Relaxed structures: amorphous Ge20Si20Ga15S45

A learned potential made each cell by melting and quenching, and set its density. DFT then relaxed only the atoms.

A cell of the glass (12 Ga, 16 Ge, 36 S and 16 Si atoms), relaxed in r2SCAN-D3:
80
Lattice="12.6157 0 0 0 12.6157 0 0 0 12.6157" pbc="T T T"
S 1.066 9.111 0.035
S 9.726 0.213 0.226
Ge 11.315 4.717 0.656
S 8.113 2.859 1.108
S 0.246 12.067 1.114
Si 1.911 5.371 1.64
Si 0.177 10.035 1.748
Si 6.896 5.879 1.843
S 6.961 8.06 1.829
Si 9.649 1.553 1.931
S 2.341 3.255 1.856
S 11.502 2.541 1.998
Ge 9.098 5.018 1.981
S 12.543 5.972 2.187
S 10.827 9.451 2.299
Ga 5.002 11.751 2.591
Ga 4.398 8.943 2.842
Ge 3.318 6.606 3.103
Ga 5.276 5.19 3.541
S 1.291 9.765 3.523
Si 8.958 0.835 4.033
S 5.748 2.845 4.061
S 7.826 11.691 4.139
Ge 12.509 2.144 4.271
Ge 11.825 9.222 4.336
Ge 9.14 4.643 4.48
Si 7.814 2.712 4.904
Ge 12.165 6.814 5.049
Ga 11.469 4.337 5.225
Ge 2.02 6.53 5.234
S 10.679 0.734 5.309
Ga 4.926 8.493 5.375
S 2.587 2.732 5.543
S 4.683 12.523 5.579
Si 4.54 1.994 5.734
S 5.748 6.064 5.734
S 8.499 8.429 6.028
Ga 11.536 11.087 6.045
Ge 8.024 6.069 6.217
Ga 6.965 12.169 6.318
S 2.857 8.298 6.491
S 0.879 11.975 6.668
Ge 2.274 4.646 6.84
Ge 6.59 9.706 6.863
Si 7.595 1.892 7.109
S 11.904 7.91 7.189
S 11.218 3.968 7.533
S 5.518 2.671 7.553
Ga 4.585 4.976 7.623
Si 9.967 8.749 7.667
S 10.056 10.839 7.787
Ga 9.144 3.334 8.495
Ge 1.685 11.174 8.624
Ge 8.151 5.588 8.673
S 3.134 0.407 8.837
Ge 0.619 4.291 8.775
Ga 2.194 8.604 8.84
Ga 0.314 6.819 9.119
S 6.359 9.536 9.297
Ga 5.841 6.076 9.389
Si 9.44 7.421 9.526
Ge 4.504 8.12 9.903
S 0.089 11.571 10.258
S 9.977 2.946 10.63
S 11.2 7.199 10.668
Si 7.845 8.664 10.722
Si 2.856 0.965 10.835
S 7.105 0.753 10.89
S 1.032 1.971 11.414
S 4.201 2.539 11.457
S 8.998 10.224 11.516
Si 8.678 1.784 11.72
Si 1.153 11.158 12.03
S 3.202 11.801 11.994
S 2.117 5.41 12.087
S 4.524 8.71 12.105
Si 2.409 3.303 12.334
S 6.22 5.597 12.386
Si 6.37 7.739 12.35
Ge 7.518 11.648 12.605

A cell of the glass (12 Ga, 16 Ge, 36 S and 16 Si atoms), relaxed in r2SCAN-D3:
80
Lattice="12.6157 0 0 0 12.6157 0 0 0 12.6157" pbc="T T T"
Ge 3.369 8.652 0.035
Ge 11.937 1.608 0.6
S 10.531 8.545 0.577
Si 9.325 12.512 0.9
S 11.331 11.993 1.121
S 1.511 9.336 1.153
Ga 3.214 3.031 1.263
Ga 5.447 8.131 1.429
S 8.037 10.916 1.572
S 10.435 5.479 1.991
S 8.504 1.444 2.195
S 5.087 0.017 2.385
Ge 11.312 7.617 2.601
Si 0.324 1.625 2.812
Si 7.201 12.491 2.75
S 6.834 5.17 2.874
S 1.751 12.588 2.973
S 1.218 3.557 3.222
Ga 8.839 5.787 3.567
Ge 3.425 3.103 3.769
Ge 6.205 9.116 3.829
S 9.432 8.024 4.085
S 3.668 5.384 4.188
Ge 0.778 8.484 4.205
S 11.7 1.094 4.518
Si 4.951 12.314 4.491
Si 5.7 5.639 4.619
S 3.944 10.284 4.599
Si 0.485 12.114 4.64
S 12.022 10.288 4.727
S 7.071 12.227 4.875
S 9.764 4.994 5.522
S 6.101 7.512 5.472
Ge 3.726 1.377 5.749
S 12.416 6.996 5.795
Si 10.344 7.082 5.899
S 6.161 4.172 6.148
Si 1.916 12.505 6.44
Si 3.419 10.702 6.703
S 0.121 3.34 7.248
Ga 8.197 4.5 7.187
S 2.805 5.518 7.628
S 9.494 7.964 7.625
S 5.262 11.192 7.565
S 8.967 2.35 7.674
S 2.222 9.163 7.777
Si 4.807 1.869 7.866
Ga 4.661 4.197 8.132
Si 1.215 0.029 8.646
Ga 11.188 2.438 8.62
Ge 8.54 6.275 8.833
Ga 7.074 1.67 8.944
Ge 1.121 4.467 8.908
S 5.37 7.96 8.918
Ga 3.137 7.279 9.099
S 11.819 0.361 9.27
Ge 3.179 1.195 9.466
Ga 5.288 10.216 9.627
Si 1.568 10.449 9.559
Ge 12 6.02 9.811
S 12.372 9.532 10.176
Ge 5.655 4.842 10.301
Si 6.696 6.924 10.257
S 7.359 10.603 10.366
Ge 2.293 3.117 10.632
S 11.223 3.79 10.553
Si 7.206 0.062 10.724
Ga 9.261 4.907 10.697
S 7.394 3.447 10.76
Si 3.404 10.402 11.034
Si 2.678 6.701 11.412
S 9.116 0.601 11.507
Ge 3.582 0.077 11.573
Ge 3.788 4.614 11.88
S 0.594 6.36 11.945
S 5.699 0.748 12.129
Ga 0.056 8.645 12.227
S 7.13 7.646 12.31
Ge 1.746 1.534 12.505
Ga 9.437 6.493 12.592

A cell of the glass (12 Ga, 16 Ge, 36 S and 16 Si atoms), relaxed in r2SCAN-D3:
80
Lattice="12.6157 0 0 0 12.6157 0 0 0 12.6157" pbc="T T T"
Ge 1.537 4.958 0.343
Si 4.733 3.255 0.41
Si 6.384 9.904 0.564
S 7.691 11.521 0.912
S 2.692 3.03 0.958
S 5.624 1.43 1.051
Ga 12.005 3.969 1.354
S 5.508 5.048 1.362
Ge 7.785 5.058 1.679
Ge 10.189 2.195 1.774
Ga 11.988 11.294 1.885
S 5.398 9.319 2.442
Ge 10.395 9.366 2.432
Ge 8.792 7.151 2.748
Si 8.759 11.077 2.742
S 1.52 11.228 2.732
Ge 10.342 0.192 3.1
Ge 4.815 1.185 3.139
Ge 8.611 3.338 3.279
S 12.033 5.84 3.346
S 2.898 5.944 3.409
Ge 5.032 11.403 3.913
Ge 6.8 8.114 4.016
S 0.98 1.641 4.327
Ge 6.655 2.302 4.336
Ge 3.138 2.733 4.274
Si 1.163 6.217 4.617
Si 10.166 6.234 4.552
Ga 4.854 6.477 4.574
Ge 7.289 10.638 4.601
Si 1.246 12.08 4.623
Ga 11.448 9.268 4.696
S 1.109 8.369 4.87
S 5.584 4.267 5.242
Si 9.35 4.203 5.429
Ga 10.306 0.372 5.555
Ge 3.297 11.233 5.628
S 12.174 11.4 5.824
S 10.429 7.707 6.016
Ga 0.245 3.024 6.234
Ga 6.802 0.936 6.428
S 1.166 5.113 6.408
S 8.398 11.792 6.376
Si 10.592 2.587 6.611
Ga 2.492 9.136 6.627
Ga 7.335 4.625 6.703
S 3.964 7.289 6.712
Ga 3.254 1.934 6.852
Ge 4.631 0.024 7.123
S 7.3 6.768 7.453
S 1.347 1.957 7.96
S 6.637 2.836 8.069
S 11.781 9.442 8.141
Si 5.523 7.607 8.174
Si 1.237 9.361 8.678
S 6.105 9.614 8.706
S 10.356 2.957 8.85
S 10.464 6.512 9.204
S 10.808 12.218 9.536
Si 11.765 8.052 9.739
S 1.221 7.522 9.806
S 1.547 11.034 9.983
S 4.685 7.068 10.069
Si 11.298 1.55 10.335
Si 6.795 3.033 10.252
Ga 11.38 4.802 10.308
Ge 1.192 1.871 10.464
S 0.931 4.239 10.631
S 7.673 4.972 10.551
Si 5.683 8.852 10.683
Si 12.144 11.114 10.82
S 4.726 3.208 10.863
S 7.665 1.29 10.996
S 11.274 9.251 11.462
S 4.77 10.385 11.857
Ga 9.556 2.165 11.985
S 7.263 8.325 12.049
Si 8.853 4.416 12.25
S 10.699 5.534 12.49
S 12.439 12.341 12.514

A cell of the glass (12 Ga, 16 Ge, 36 S and 16 Si atoms), relaxed in r2SCAN-D3:
80
Lattice="12.6157 0 0 0 12.6157 0 0 0 12.6157" pbc="T T T"
S 9.903 10.593 0.15
S 11.748 6.891 0.281
S 0.468 3.636 0.472
Ge 6.88 1.386 0.781
S 9.075 2.281 0.8
Ga 4.563 3.866 0.949
Ga 6.445 11.401 0.861
Si 11.7 5.02 1.322
S 2.458 7.756 1.326
S 4.163 11.162 1.534
S 12.258 12.48 1.47
Si 7.611 6.166 1.573
S 3.24 2.005 1.884
Si 0.445 7.432 1.887
Ge 9.389 4.349 2.049
Si 10.848 10.986 2.047
Ge 5.444 5.574 2.529
S 7.558 10.439 2.76
Si 3.759 0.121 2.892
Ga 8.141 8.116 2.935
Si 11.815 9.045 3.02
S 0.226 5.649 3.134
Ge 3.771 7.342 3.178
Ge 6.539 1.912 3.294
Si 9.205 11.621 3.613
Ge 1.697 2.288 3.67
S 10.226 7.828 3.915
S 2.012 0.013 4.083
S 5.319 0.307 4.305
Ge 10.208 3.389 4.315
Si 5.546 3.957 4.28
Ge 4.802 9.511 4.299
Ge 8.643 1.317 4.394
S 0.605 9.583 4.527
Ga 2.465 5.789 4.621
S 6.647 7.914 4.753
S 3.484 3.696 5.009
S 8.817 5.035 5.477
Ge 9.297 10.739 5.883
Ge 11.728 9.824 6.201
Ge 6.801 4.259 6.429
Si 7.884 8.714 6.383
Ge 1.016 6.026 6.645
Ga 9.547 6.937 6.606
Ge 8.272 0.402 6.711
S 12.547 4.005 6.794
S 4.058 8.909 6.781
Ge 11.822 7.647 7.329
S 5.834 6.091 7.483
S 0.582 11.108 7.613
Si 6.038 9.346 7.747
Ga 6.352 11.748 7.662
S 3.994 0.001 7.815
Ga 2.919 10.572 7.901
Ge 10.39 0.671 8.129
Ga 7.331 2.341 8.115
S 2.16 5.642 8.564
Si 0.57 4.245 8.808
S 10.051 11.06 9.122
Si 12.023 10.41 9.39
Si 6.219 5.554 9.501
S 12.193 8.286 9.486
S 9.126 1.943 9.639
S 5.695 3.433 9.618
S 1.061 2.464 9.844
Si 4.462 12.265 9.95
S 6.535 12.247 9.999
S 11.597 4.951 10.056
Ga 5.51 8.947 10.067
S 8.146 6.089 10.165
S 3.486 10.264 10.171
S 4.92 6.675 10.834
S 0.357 11.284 11.076
Si 12.146 3.207 11.166
S 3.622 0.914 11.355
Ga 10.379 1.666 11.532
Ga 5.283 2.473 11.691
S 6.746 9.358 11.93
Ga 7.062 7.019 12.001
Si 11.286 12.125 12.158

A cell of the glass (12 Ga, 16 Ge, 36 S and 16 Si atoms), relaxed in r2SCAN-D3:
80
Lattice="12.6157 0 0 0 12.6157 0 0 0 12.6157" pbc="T T T"
S 10.183 5.797 0.235
Si 8.804 7.506 0.262
S 10.234 0.431 0.754
Ga 2.271 1.653 0.75
Ga 6.105 2.097 0.797
S 6.795 7.1 0.81
Ge 2.774 10.273 1.029
Ge 6.142 12.171 0.962
Ga 9.763 9.301 1.506
Ge 8.375 11.387 1.613
S 1.588 3.621 1.834
Ge 11.886 3.355 1.93
Si 10.828 5.555 2.238
S 2.738 12.48 2.193
Ge 3.585 8.217 2.46
Si 10.87 0.22 2.808
S 12.064 7.259 2.779
S 12.288 11.311 2.887
Ge 6.026 3.235 2.974
Ge 4.905 12.157 3.108
S 4.654 5.026 3.156
Ge 8.571 3.073 3.258
S 9.086 5.42 3.492
S 8.93 12.368 3.635
S 11.712 1.97 3.708
Ge 10.341 8.54 3.794
Ga 2.802 4.027 3.857
Ga 1.644 7.53 3.953
Ge 4.526 9.912 4.058
S 6.748 9.177 4.324
Ga 5.212 1.574 4.447
Ga 11.736 10.2 4.874
S 1.3 5.324 5.008
Ge 8.858 7.066 5.23
S 3.073 2.168 5.298
S 1.177 9.261 5.508
Ge 8.783 2.592 5.895
S 6.593 1.656 6.34
Si 6.51 9.847 6.311
S 4.493 10.431 6.341
Ga 10.677 11.606 6.6
S 10.436 5.997 6.72
S 8.093 11.352 6.708
Si 2.223 5.149 7.045
Si 3.54 3.181 7.223
S 6.628 5.26 7.243
S 3.268 6.964 7.277
Si 5.856 3.326 7.536
Ga 8.828 4.495 7.49
Ge 9.814 1.061 7.614
Ge 1.377 8.254 7.647
Ga 12.204 6.612 8.082
S 6.975 8.76 8.124
S 0.712 4.652 8.378
S 10.423 9.763 8.592
Si 8.334 10.35 8.593
S 2.797 1.881 8.802
S 11.443 1.94 8.919
Ge 2.446 9.905 9.354
Si 8.275 1.041 9.547
Si 6.362 2.457 9.62
S 9.211 4.424 9.842
Si 4.365 1.464 10.264
S 12.023 7.121 10.307
S 7.914 11.615 10.272
Si 9.981 2.427 10.446
Si 10.711 8.697 10.538
S 4.162 11.953 10.497
S 8.684 8.076 10.8
Ge 4.49 8.534 10.766
Ga 7.001 4.384 10.912
Si 5.816 6.557 11.536
Ga 1.204 9.829 11.636
S 0.639 1.248 11.833
S 3.74 6.628 11.986
S 4.055 2.552 12.143
S 11.405 9.882 12.179
Si 4.741 10.678 12.245
Si 11.382 2.07 12.46
S 7.971 3.146 12.608

A cell of the glass (12 Ga, 16 Ge, 36 S and 16 Si atoms), relaxed in r2SCAN-D3:
80
Lattice="12.6157 0 0 0 12.6157 0 0 0 12.6157" pbc="T T T"
S 0.226 11.425 0.116
S 4.072 6 0.374
Ge 0.15 4.459 0.498
Si 4.241 3.885 0.728
Si 12.011 0.679 0.778
Si 6.187 5.98 1.078
S 11.173 6.033 1.091
S 9.98 0.099 1.197
Ga 6.081 12.254 1.235
S 6.281 3.844 1.269
Si 12.591 7.593 1.433
S 4.002 9.479 1.485
Si 3.732 11.609 1.53
Ga 0.778 3.316 2.534
S 11.643 9.221 2.521
S 0.407 1.09 2.629
S 3.11 3.702 2.593
S 1.463 6.769 2.788
S 6.627 7.052 2.83
Ga 2.715 8.855 3.233
S 8.914 3.633 3.35
Ge 7.142 0.009 3.441
Ge 0.643 10.003 3.866
Ge 3.375 12.312 3.918
Ge 7.961 10.224 4.027
Ga 3.773 2.104 4.097
Si 7.756 2.162 4.322
Ge 5.317 6.175 4.534
S 12.497 4.032 4.589
Ga 0.016 6.341 4.606
S 10.3 6.765 4.633
S 5.796 3.142 4.706
Ge 4.171 8.329 5.063
Si 5.479 11.943 5.071
S 10.642 0.744 5.342
Ga 8.972 4.865 5.294
S 9.876 10.2 5.295
Si 6.039 9.691 5.485
Ga 1.318 11.89 5.501
S 2.884 3.277 5.978
Si 9.02 1.807 6.246
Si 9.985 8.277 6.21
Ge 7.016 5.937 6.289
Ge 0.628 3.129 6.649
Ge 0.791 7.453 6.605
Ge 12.302 0.753 6.873
S 9.845 3.617 7.026
Ge 5.761 0.599 7.141
Ga 4.957 2.923 7.061
Ge 2.997 8.391 7.197
Si 7.988 7.787 7.389
S 6.678 9.483 7.512
S 2.252 10.661 7.466
S 11.606 8.347 7.625
S 7.982 0.661 7.711
Ga 1.034 5.313 7.874
Si 5.639 5.018 8.017
Ga 4.086 6.771 8.776
S 2.143 1.118 9.023
S 5.249 12.044 8.986
Si 3.154 11.88 9.098
Ge 11.004 1.08 9.208
S 8.663 7.472 9.402
S 2.343 5.384 9.782
S 6.594 4.658 9.913
Ge 10.4 3.287 10.267
S 10.217 11.927 10.294
Si 6.926 6.702 10.436
S 5.211 7.921 10.35
S 2.96 10.686 10.849
Ga 1.999 1.625 11.329
S 8.655 2.31 11.396
S 4.041 2.616 11.736
Ge 12.34 2.445 11.772
Si 9.061 0.299 11.876
Ga 1.61 6.039 11.882
S 7.182 11.875 11.957
S 0.982 8.164 12.273
Si 2.23 12.089 12.341
S 7.701 6.772 12.433
